Relaxed crystal structures

Cu3Si4O10(OH)2 (P-1), relaxed in r2SCAN+U+rVV10:
{"group": "P-1", "cell": {"a": 5.226, "b": 5.377, "c": 9.364, "alpha": 89.28, "beta": 98.22, "gamma": 120.95}, "sites": [["Cu", "1a", 0, 0, 0], ["Cu", "2i", 0.3317, 0.6666, 0], ["Si", "2i", 0.769, -0.0079, 0.2985], ["Si", "2i", 0.0967, 0.6558, 0.2987], ["O", "2i", 0.0417, 0.6354, 0.123], ["O", "2i", 0.3731, 0.3048, 0.1175], ["O", "2i", 0.7071, -0.0317, 0.123], ["O", "2i", 0.9853, 0.8646, 0.3554], ["O", "2i", 0.4533, 0.8024, 0.3599], ["O", "2i", 0.9184, 0.3311, 0.3555], ["H", "2i", 0.4069, 0.2902, 0.2204]]}

Cu3Ge4O10(OH)2 (P-1), relaxed in r2SCAN+U+rVV10:
{"group": "P-1", "cell": {"a": 5.299, "b": 5.549, "c": 19.181, "alpha": 99.99, "beta": 84.85, "gamma": 121.52}, "sites": [["Cu", "1a", 0, 0, 0], ["Cu", "1b", 0, 0, 0.5], ["Cu", "2i", 0.3353, 0.6677, 0.0005], ["Cu", "2i", 0.3353, 0.6669, 0.4994], ["Ge", "2i", 0.6741, 0.0435, 0.151], ["Ge", "2i", -0.0049, 0.7029, 0.1505], ["O", "2i", -0.001, 0.6556, 0.058], ["O", "2i", 0.6689, 0.994, 0.0585], ["O", "2i", 0.3336, 0.3253, 0.0562], ["H", "2i", 0.3348, 0.3227, 0.1064], ["O", "2i", 0.9388, 0.9883, 0.182], ["O", "2i", 0.3347, 0.7933, 0.1835], ["O", "2i", 0.7311, 0.3853, 0.1823], ["Ge", "2i", 0.6728, 0.8617, 0.3489], ["Ge", "2i", -0.0058, 0.5218, 0.3494], ["O", "2i", -0.0016, 0.5855, 0.4419], ["O", "2i", 0.6685, 0.924, 0.4414], ["O", "2i", 0.3331, 0.258, 0.4441], ["H", "2i", 0.3336, 0.195, 0.3938], ["O", "2i", 0.9424, 0.7747, 0.3186], ["O", "2i", 0.3333, 0.5695, 0.3167], ["O", "2i", 0.7252, 0.1661, 0.318]]}

Cu5Al5GeO12 (Pm), relaxed in r2SCAN+U+rVV10:
{"group": "Pm", "cell": {"a": 4.922, "b": 2.845, "c": 32.876, "beta": 92.88}, "sites": [["Cu", "1a", 0, 0, 0], ["Cu", "1b", 0.5, 0.5, 0], ["O", "1a", 0.0191, 0, 0.0568], ["O", "1b", 0.5191, 0.5, 0.0568], ["O", "1a", 0.9809, 0, 0.9432], ["O", "1b", 0.4809, 0.5, 0.9432], ["Al", "1a", 0.3622, 0, 0.0861], ["Al", "1b", 0.8622, 0.5, 0.0861], ["Al", "1a", 0.3044, 0, 0.9139], ["Al", "1b", 0.8044, 0.5, 0.9139], ["O", "1a", 0.7054, 0, 0.1154], ["O", "1b", 0.2054, 0.5, 0.1154], ["O", "1a", 0.6279, 0, 0.8846], ["O", "1b", 0.1279, 0.5, 0.8846], ["Cu", "1a", 0.7242, 0, 0.1722], ["Cu", "1b", 0.2246, 0.5, 0.1722], ["Cu", "1a", 0.6086, 0, 0.8278], ["Cu", "1b", 0.109, 0.5, 0.8278], ["O", "1a", 0.7432, 0, 0.2291], ["O", "1b", 0.2437, 0.5, 0.2291], ["O", "1a", 0.5895, 0, 0.7709], ["O", "1b", 0.09, 0.5, 0.7709], ["Al", "1a", 0.0868, 0, 0.2583], ["Al", "1b", 0.5864, 0.5, 0.2584], ["Al", "1a", 0.9135, 0, 0.7417], ["Al", "1b", 0.413, 0.5, 0.7416], ["O", "1a", 0.4297, 0, 0.2878], ["O", "1b", 0.9298, 0.5, 0.2875], ["O", "1a", 0.2366, 0, 0.7122], ["O", "1b", 0.7369, 0.5, 0.7125], ["Cu", "1a", 0.4514, 0, 0.3449], ["Cu", "1b", 0.9459, 0.5, 0.3441], ["Cu", "1a", 0.2199, 0, 0.6551], ["Cu", "1b", 0.7152, 0.5, 0.6559], ["O", "1a", 0.4705, 0, 0.4018], ["O", "1b", 0.9641, 0.5, 0.4007], ["O", "1a", 0.201, 0, 0.5982], ["O", "1b", 0.6954, 0.5, 0.5993], ["Ge", "1a", 0.8116, 0, 0.4345], ["Al", "1b", 0.3091, 0.5, 0.4337], ["Ge", "1a", 0.5201, 0, 0.5656], ["Al", "1b", 0.0183, 0.5, 0.5662], ["O", "1a", 0.1497, 0, 0.4592], ["O", "1b", 0.6538, 0.5, 0.4605], ["O", "1a", 0.8415, 0, 0.5408], ["O", "1b", 0.3453, 0.5, 0.5394]]}

Cu5Al5SiO12 (Pm), relaxed in r2SCAN+U+rVV10:
{"group": "Pm", "cell": {"a": 4.874, "b": 2.808, "c": 32.797, "beta": 92.93}, "sites": [["Cu", "1a", 0, 0, 0], ["Cu", "1b", 0.5, 0.5, 0], ["O", "1a", 0.0197, 0, 0.057], ["O", "1b", 0.5197, 0.5, 0.057], ["O", "1a", 0.9805, 0, 0.943], ["O", "1b", 0.4805, 0.5, 0.943], ["Al", "1a", 0.3632, 0, 0.0866], ["Al", "1b", 0.8632, 0.5, 0.0866], ["Al", "1a", 0.3036, 0, 0.9134], ["Al", "1b", 0.8036, 0.5, 0.9134], ["O", "1a", 0.7066, 0, 0.1162], ["O", "1b", 0.2067, 0.5, 0.1162], ["O", "1a", 0.6267, 0, 0.8838], ["O", "1b", 0.1267, 0.5, 0.8838], ["Cu", "1a", 0.7261, 0, 0.1732], ["Cu", "1b", 0.2265, 0.5, 0.1732], ["Cu", "1a", 0.607, 0, 0.8268], ["Cu", "1b", 0.1075, 0.5, 0.8268], ["O", "1a", 0.7457, 0, 0.2302], ["O", "1b", 0.2463, 0.5, 0.2302], ["O", "1a", 0.5874, 0, 0.7698], ["O", "1b", 0.0881, 0.5, 0.7698], ["Al", "1a", 0.0897, 0, 0.2598], ["Al", "1b", 0.5892, 0.5, 0.2599], ["Al", "1a", 0.9112, 0, 0.7402], ["Al", "1b", 0.4106, 0.5, 0.7401], ["O", "1a", 0.4328, 0, 0.2897], ["O", "1b", 0.9332, 0.5, 0.2892], ["O", "1a", 0.2336, 0, 0.7103], ["O", "1b", 0.7344, 0.5, 0.7108], ["Cu", "1a", 0.4562, 0, 0.347], ["Cu", "1b", 0.9475, 0.5, 0.346], ["Cu", "1a", 0.2179, 0, 0.653], ["Cu", "1b", 0.7094, 0.5, 0.654], ["O", "1a", 0.4847, 0, 0.4043], ["O", "1b", 0.9548, 0.5, 0.4027], ["O", "1a", 0.2074, 0, 0.5956], ["O", "1b", 0.6773, 0.5, 0.5974], ["Si", "1a", 0.8122, 0, 0.4348], ["Al", "1b", 0.3113, 0.5, 0.4356], ["Si", "1a", 0.5137, 0, 0.5653], ["Al", "1b", 0.0121, 0.5, 0.5644], ["O", "1a", 0.1335, 0, 0.459], ["O", "1b", 0.671, 0.5, 0.4597], ["O", "1a", 0.8182, 0, 0.5412], ["O", "1b", 0.3553, 0.5, 0.5401]]}

Cu6Al7GeO15(OH) (Pm), relaxed in r2SCAN+U+rVV10:
{"group": "Pm", "cell": {"a": 4.924, "b": 2.845, "c": 21.725, "beta": 91.91}, "sites": [["Cu", "1a", 0, 0, 0], ["Cu", "1b", 0.4994, 0.5, -0.0001], ["O", "1a", 1.0121, 0, 0.0866], ["O", "1b", 0.5127, 0.5, 0.0866], ["O", "1a", -0.0121, 0, 0.9146], ["O", "1b", 0.4864, 0.5, 0.9146], ["Al", "1a", 0.3523, 0, 0.1298], ["Al", "1b", 0.8519, 0.5, 0.13], ["Al", "1a", 0.3133, 0, 0.8692], ["Al", "1b", 0.8144, 0.5, 0.8697], ["O", "1a", 0.692, 0, 0.1754], ["O", "1b", 0.1922, 0.5, 0.1748], ["O", "1a", 0.6413, 0, 0.8267], ["O", "1b", 0.1404, 0.5, 0.8254], ["Cu", "1a", 0.7049, 0, 0.2611], ["Cu", "1b", 0.2043, 0.5, 0.2599], ["Cu", "1a", 0.6272, 0, 0.7409], ["Cu", "1b", 0.1288, 0.5, 0.738], ["O", "1a", 0.7173, 0, 0.3478], ["O", "1b", 0.2169, 0.5, 0.3461], ["O", "1a", 0.6109, 0, 0.6563], ["O", "1b", 0.1201, 0.5, 0.6517], ["Ge", "1a", 1.056, 0, 0.3954], ["Al", "1b", 0.557, 0.5, 0.3964], ["Al", "1a", -0.071, 0, 0.6057], ["Al", "1b", 0.4528, 0.5, 0.612], ["O", "1a", 0.3906, 0, 0.4356], ["O", "1b", 0.9004, 0.5, 0.4358], ["O", "1a", 0.2738, 0, 0.5639], ["O", "1b", 0.7604, 0.5, 0.5671], ["H", "1a", 0.3082, 0, 0.5201]]}

Cu12Al13Ge3O31(OH) (Pm), relaxed in r2SCAN+U+rVV10:
{"group": "Pm", "cell": {"a": 4.926, "b": 5.689, "c": 21.678, "beta": 92.9}, "sites": [["Cu", "1a", -0.0001, 0, 0], ["Cu", "1b", 0, 0.5, 0], ["Cu", "2c", 0.5001, 0.25, -0.0001], ["O", "1a", 0.0189, 0, 0.0865], ["O", "1b", 0.0189, 0.5, 0.0865], ["O", "2c", 0.5196, 0.2501, 0.0865], ["O", "1a", 0.981, 0, 0.914], ["O", "1b", 0.9813, 0.5, 0.9141], ["O", "2c", 0.4807, 0.2498, 0.9141], ["Al", "1a", 0.3625, 0, 0.1303], ["Al", "1b", 0.3627, 0.5, 0.1303], ["Al", "2c", 0.8622, 0.2501, 0.1305], ["Al", "1a", 0.3042, 0, 0.8691], ["Al", "1b", 0.304, 0.5, 0.8692], ["Al", "2c", 0.8044, 0.2498, 0.8693], ["O", "1a", 0.7055, 0, 0.1755], ["O", "1b", 0.7057, 0.5, 0.1757], ["O", "2c", 0.2058, 0.25, 0.1749], ["O", "1a", 0.6278, 0, 0.8252], ["O", "1b", 0.6281, 0.5, 0.8257], ["O", "2c", 0.1276, 0.2501, 0.8251], ["Cu", "1a", 0.7235, 0, 0.2617], ["Cu", "1b", 0.7284, 0.5, 0.2621], ["Cu", "2c", 0.2236, 0.2505, 0.2605], ["Cu", "1a", 0.604, 0, 0.7387], ["Cu", "1b", 0.6141, 0.5, 0.7396], ["Cu", "2c", 0.1079, 0.2483, 0.7383], ["O", "1a", 0.7425, 0, 0.3484], ["O", "1b", 0.7487, 0.5, 0.3488], ["O", "2c", 0.2421, 0.2491, 0.3465], ["O", "1a", 0.5799, 0, 0.6529], ["O", "1b", 0.5952, 0.5, 0.6544], ["O", "2c", 0.0904, 0.2449, 0.6522], ["Ge", "1a", 0.0862, 0, 0.3948], ["Ge", "1b", 0.0883, 0.5, 0.3985], ["Al", "2c", 0.5865, 0.2504, 0.3975], ["Al", "1a", 0.8996, 0, 0.6063], ["Ge", "1b", 0.9122, 0.5, 0.6008], ["Al", "2c", 0.4164, 0.2551, 0.6076], ["O", "1a", 0.4212, 0, 0.4365], ["O", "1b", 0.4267, 0.5, 0.4353], ["O", "2c", 0.9333, 0.2475, 0.4372], ["O", "1a", 0.2395, 0, 0.5622], ["O", "1b", 0.2381, 0.5, 0.5651], ["O", "2c", 0.7333, 0.2498, 0.5645], ["H", "1a", 0.2636, 0, 0.5178]]}

Cu10Al11SiO23(OH) (Pm), relaxed in r2SCAN+U+rVV10:
{"group": "Pm", "cell": {"a": 4.897, "b": 2.823, "c": 32.932, "beta": 91.82}, "sites": [["Cu", "1a", 0, 0, 0], ["Cu", "1b", 0.5, 0.5, 0], ["O", "1a", 0.0122, 0, 0.057], ["O", "1b", 0.5122, 0.5, 0.057], ["O", "1a", 0.988, 0, 0.9435], ["O", "1b", 0.488, 0.5, 0.9435], ["Al", "1a", 0.3517, 0, 0.086], ["Al", "1b", 0.8517, 0.5, 0.086], ["Al", "1a", 0.315, 0, 0.9138], ["Al", "1b", 0.815, 0.5, 0.9138], ["O", "1a", 0.6914, 0, 0.1157], ["O", "1b", 0.1914, 0.5, 0.1157], ["O", "1a", 0.6421, 0, 0.8849], ["O", "1b", 0.1421, 0.5, 0.8848], ["Cu", "1a", 0.7031, 0, 0.1722], ["Cu", "1b", 0.2038, 0.5, 0.1721], ["Cu", "1a", 0.6305, 0, 0.8279], ["Cu", "1b", 0.1294, 0.5, 0.8278], ["O", "1a", 0.7152, 0, 0.2291], ["O", "1b", 0.2161, 0.5, 0.2291], ["O", "1a", 0.6187, 0, 0.7714], ["O", "1b", 0.1172, 0.5, 0.7714], ["Al", "1a", 0.0554, 0, 0.258], ["Al", "1b", 0.5549, 0.5, 0.2582], ["Al", "1a", 0.9444, 0, 0.7415], ["Al", "1b", 0.4454, 0.5, 0.7418], ["O", "1a", 0.3946, 0, 0.2881], ["O", "1b", 0.8951, 0.5, 0.2876], ["O", "1a", 0.2725, 0, 0.7131], ["O", "1b", 0.7716, 0.5, 0.7123], ["Cu", "1a", 0.4089, 0, 0.3449], ["Cu", "1b", 0.9036, 0.5, 0.3437], ["Cu", "1a", 0.2599, 0, 0.6566], ["Cu", "1b", 0.7598, 0.5, 0.6547], ["O", "1a", 0.4305, 0, 0.4024], ["O", "1b", 0.9037, 0.5, 0.4003], ["O", "1a", 0.2447, 0, 0.6007], ["O", "1b", 0.7513, 0.5, 0.5976], ["Si", "1a", 0.754, 0, 0.4313], ["Al", "1b", 0.2567, 0.5, 0.4339], ["Al", "1a", 0.5618, 0, 0.5672], ["Al", "1b", 0.0854, 0.5, 0.5717], ["O", "1a", 0.0705, 0, 0.4566], ["O", "1b", 0.6144, 0.5, 0.4567], ["O", "1a", 0.9073, 0, 0.5398], ["O", "1b", 0.3922, 0.5, 0.5412], ["H", "1a", 0.949, 0, 0.5112]]}

Cu10Al11SiO23F (Pm), relaxed in r2SCAN+U+rVV10:
{"group": "Pm", "cell": {"a": 4.895, "b": 2.824, "c": 32.749, "beta": 92.77}, "sites": [["Cu", "1a", 0, 0, 0], ["Cu", "1b", 0.5, 0.5, 0], ["O", "1a", 0.0184, 0, 0.0571], ["O", "1b", 0.5184, 0.5, 0.0571], ["O", "1a", 0.9816, 0, 0.9429], ["O", "1b", 0.4816, 0.5, 0.9429], ["Al", "1a", 0.3613, 0, 0.0866], ["Al", "1b", 0.8613, 0.5, 0.0866], ["Al", "1a", 0.3054, 0, 0.9134], ["Al", "1b", 0.8054, 0.5, 0.9134], ["O", "1a", 0.7041, 0, 0.1162], ["O", "1b", 0.2042, 0.5, 0.1162], ["O", "1a", 0.6292, 0, 0.8839], ["O", "1b", 0.1292, 0.5, 0.8839], ["Cu", "1a", 0.7223, 0, 0.1732], ["Cu", "1b", 0.2229, 0.5, 0.1732], ["Cu", "1a", 0.6114, 0, 0.8268], ["Cu", "1b", 0.1102, 0.5, 0.8268], ["O", "1a", 0.7406, 0, 0.2303], ["O", "1b", 0.2414, 0.5, 0.2303], ["O", "1a", 0.5932, 0, 0.7697], ["O", "1b", 0.0916, 0.5, 0.7697], ["Al", "1a", 0.0841, 0, 0.2597], ["Al", "1b", 0.5836, 0.5, 0.2599], ["Al", "1a", 0.9156, 0, 0.74], ["Al", "1b", 0.4167, 0.5, 0.7403], ["O", "1a", 0.4265, 0, 0.2896], ["O", "1b", 0.927, 0.5, 0.2891], ["O", "1a", 0.2405, 0, 0.7111], ["O", "1b", 0.7395, 0.5, 0.7102], ["Cu", "1a", 0.4487, 0, 0.347], ["Cu", "1b", 0.9397, 0.5, 0.3459], ["Cu", "1a", 0.2191, 0, 0.6546], ["Cu", "1b", 0.7236, 0.5, 0.6525], ["O", "1a", 0.4768, 0, 0.4046], ["O", "1b", 0.9449, 0.5, 0.4025], ["O", "1a", 0.1966, 0, 0.5982], ["O", "1b", 0.7094, 0.5, 0.5946], ["Si", "1a", 0.803, 0, 0.4344], ["Al", "1b", 0.3024, 0.5, 0.4361], ["Al", "1a", 0.5114, 0, 0.5651], ["Al", "1b", 0.0401, 0.5, 0.569], ["O", "1a", 0.1224, 0, 0.4586], ["O", "1b", 0.6627, 0.5, 0.4598], ["F", "1a", 0.8548, 0, 0.5374], ["O", "1b", 0.3429, 0.5, 0.5394]]}

Cu(NO3)2 (P21/c), relaxed in r2SCAN+rVV10:
{"group": "P2_1/c", "cell": {"a": 6.708, "b": 5.86, "c": 5.659, "beta": 103.51}, "sites": [["Cu", "2a", 0, 0, 0], ["N", "4e", 0.2458, 0.9437, 0.7589], ["O", "4e", 0.0661, 0.8442, 0.7182], ["O", "4e", 0.2761, 0.0739, 0.944], ["O", "4e", 0.3635, 0.9136, 0.6334]]}

Cu12Al13SiO27F (Pm), relaxed in r2SCAN+U+rVV10:
{"group": "Pm", "cell": {"a": 4.897, "b": 2.826, "c": 38.361, "beta": 90.05}, "sites": [["Cu", "1a", 0, 0, 0], ["Cu", "1b", 0.5, 0.5, 0], ["O", "1a", 0.0003, 0, 0.0487], ["O", "1b", 0.5003, 0.5, 0.0487], ["Al", "1a", 0.3338, 0, 0.0738], ["Al", "1b", 0.8338, 0.5, 0.0738], ["O", "1a", 0.6673, 0, 0.099], ["O", "1b", 0.1673, 0.5, 0.099], ["Cu", "1a", 0.6676, 0, 0.1477], ["Cu", "1b", 0.1676, 0.5, 0.1477], ["O", "1a", 0.668, 0, 0.1964], ["O", "1b", 0.1679, 0.5, 0.1964], ["Al", "1a", 0.0014, 0, 0.2215], ["Al", "1b", 0.5014, 0.5, 0.2215], ["O", "1a", 0.3349, 0, 0.2467], ["O", "1b", 0.8349, 0.5, 0.2467], ["Cu", "1a", 0.3356, 0, 0.2953], ["Cu", "1b", 0.835, 0.5, 0.2954], ["O", "1a", 0.336, 0, 0.344], ["O", "1b", 0.8352, 0.5, 0.344], ["Al", "1a", 0.6688, 0, 0.3692], ["Al", "1b", 0.1694, 0.5, 0.3691], ["O", "1a", 0.0029, 0, 0.3942], ["O", "1b", 0.5023, 0.5, 0.3946], ["Cu", "1a", -0.0021, 0, 0.4426], ["Cu", "1b", 0.5064, 0.5, 0.4435], ["O", "1a", 0.9857, 0, 0.4909], ["O", "1b", 0.5157, 0.5, 0.4926], ["Al", "1a", 0.3317, 0, 0.5193], ["Si", "1b", 0.8324, 0.5, 0.5182], ["O", "1a", 0.6842, 0, 0.5396], ["O", "1b", 0.1446, 0.5, 0.5388], ["F", "1a", 1.0023, 0, 0.6056], ["O", "1b", 0.4885, 0.5, 0.6073], ["Al", "1a", 0.6495, 0, 0.6291], ["Al", "1b", 0.177, 0.5, 0.6326], ["O", "1a", 0.3244, 0, 0.6575], ["O", "1b", 0.8379, 0.5, 0.6543], ["Cu", "1a", 0.329, 0, 0.7055], ["Cu", "1b", 0.8337, 0.5, 0.7037], ["O", "1a", 0.3322, 0, 0.7537], ["O", "1b", 0.8314, 0.5, 0.7529], ["Al", "1a", 0.9981, 0, 0.7783], ["Al", "1b", 0.4991, 0.5, 0.7786], ["O", "1a", 0.6663, 0, 0.8037], ["O", "1b", 0.1646, 0.5, 0.8037], ["Cu", "1a", 0.6664, 0, 0.8523], ["Cu", "1b", 0.1651, 0.5, 0.8523], ["O", "1a", 0.666, 0, 0.901], ["O", "1b", 0.166, 0.5, 0.901], ["Al", "1a", 0.3329, 0, 0.9261], ["Al", "1b", 0.8329, 0.5, 0.9262], ["O", "1a", 0.9997, 0, 0.9514], ["O", "1b", 0.4997, 0.5, 0.9514]]}

Cu5Al5GeO12 (Pm), relaxed in r2SCAN+U:
{"group": "Pm", "cell": {"a": 4.936, "b": 2.853, "c": 33.154, "beta": 92.88}, "sites": [["Cu", "1a", 0, 0, 0], ["Cu", "1b", 0.5, 0.5, 0], ["O", "1a", 0.0193, 0, 0.0565], ["O", "1b", 0.5193, 0.5, 0.0565], ["O", "1a", 0.9806, 0, 0.9435], ["O", "1b", 0.4806, 0.5, 0.9435], ["Al", "1a", 0.3624, 0, 0.0855], ["Al", "1b", 0.8624, 0.5, 0.0855], ["Al", "1a", 0.3042, 0, 0.9145], ["Al", "1b", 0.8042, 0.5, 0.9145], ["O", "1a", 0.7055, 0, 0.1145], ["O", "1b", 0.2055, 0.5, 0.1145], ["O", "1a", 0.6277, 0, 0.8854], ["O", "1b", 0.1277, 0.5, 0.8855], ["Cu", "1a", 0.7245, 0, 0.171], ["Cu", "1b", 0.2249, 0.5, 0.171], ["Cu", "1a", 0.6085, 0, 0.8289], ["Cu", "1b", 0.1089, 0.5, 0.829], ["O", "1a", 0.7436, 0, 0.2275], ["O", "1b", 0.2441, 0.5, 0.2275], ["O", "1a", 0.5893, 0, 0.7725], ["O", "1b", 0.0899, 0.5, 0.7725], ["Al", "1a", 0.0871, 0, 0.2565], ["Al", "1b", 0.5867, 0.5, 0.2566], ["Al", "1a", 0.9134, 0, 0.7435], ["Al", "1b", 0.4129, 0.5, 0.7434], ["O", "1a", 0.43, 0, 0.2858], ["O", "1b", 0.9301, 0.5, 0.2854], ["O", "1a", 0.2366, 0, 0.7142], ["O", "1b", 0.7369, 0.5, 0.7146], ["Cu", "1a", 0.452, 0, 0.3425], ["Cu", "1b", 0.9462, 0.5, 0.3417], ["Cu", "1a", 0.2206, 0, 0.6575], ["Cu", "1b", 0.7155, 0.5, 0.6583], ["O", "1a", 0.4712, 0, 0.399], ["O", "1b", 0.9645, 0.5, 0.398], ["O", "1a", 0.2021, 0, 0.6009], ["O", "1b", 0.6962, 0.5, 0.6021], ["Ge", "1a", 0.8121, 0, 0.4315], ["Al", "1b", 0.3096, 0.5, 0.4307], ["Ge", "1a", 0.5211, 0, 0.5686], ["Al", "1b", 0.0192, 0.5, 0.5692], ["O", "1a", 0.15, 0, 0.4559], ["O", "1b", 0.6546, 0.5, 0.4573], ["O", "1a", 0.8423, 0, 0.5441], ["O", "1b", 0.3465, 0.5, 0.5427]]}

Cu5Al5GeO12 (P2/m), relaxed in r2SCAN+U+rVV10:
{"group": "P2/m", "cell": {"a": 4.91, "b": 8.535, "c": 5.897, "beta": 105.72}, "sites": [["Cu", "2i", 0, 0.3364, 0], ["Cu", "2j", 0.5, 0.1732, 0], ["Cu", "1e", 0.5, 0.5, 0], ["Ge", "1g", 0.5, 0, 0.5], ["Al", "2l", 0.5, 0.336, 0.5], ["Al", "2k", 0, 0.1643, 0.5], ["Al", "1f", 0, 0.5, 0.5], ["O", "2m", 0.1229, 0, 0.3372], ["O", "4o", 0.1114, 0.3331, 0.3307], ["O", "4o", 0.6082, 0.169, 0.3266], ["O", "2n", 0.6113, 0.5, 0.3298]]}

Cu5Al5GeO12 (P2/m), relaxed in r2SCAN+U+rVV10:
{"group": "P2/m", "cell": {"a": 14.763, "b": 2.835, "c": 5.899, "beta": 106.11}, "sites": [["Cu", "2n", 0.1713, 0.5, 0.0014], ["Cu", "2m", 0.333, 0, -0.0001], ["Cu", "1e", 0.5, 0.5, 0], ["Ge", "1f", 0, 0.5, 0.5], ["Al", "2m", 0.1674, 0, 0.4946], ["Al", "2n", 0.3339, 0.5, 0.5006], ["Al", "1g", 0.5, 0, 0.5], ["O", "2m", 0.0371, 0, 0.3323], ["O", "2n", 0.2038, 0.5, 0.3295], ["O", "2m", 0.3703, 0, 0.3302], ["O", "2n", 0.5365, 0.5, 0.3296], ["O", "2m", 0.7033, 0, 0.3305], ["O", "2n", 0.8684, 0.5, 0.3276]]}
